Relaxed structures: bilayer MgMoTeO6

The layers stand free in vacuum.

One layer alone (2 Mg, 2 Mo, 12 O and 2 Te atoms), relaxed in r2SCAN+rVV10:
18
Lattice="5.0044 0 0 0 5.2645 0 0 0 32.4" pbc="T T F"
O 0.751 1.493 16.843
O 4.254 3.771 16.843
Mo 0 2.632 17.863
Te 2.502 0 18.447
O 3.663 1.718 18.778
O 1.341 3.547 18.778
O 1.382 0.896 19.681
O 3.622 4.368 19.681
Mg 2.502 2.632 20.327
Mg 0 0 20.904
O 3.884 1.737 21.549
O 1.12 3.528 21.549
O 1.16 0.914 22.452
O 3.845 4.351 22.452
Te 0 2.632 22.783
Mo 2.502 0 23.366
O 3.251 1.139 24.387
O 1.753 4.125 24.387
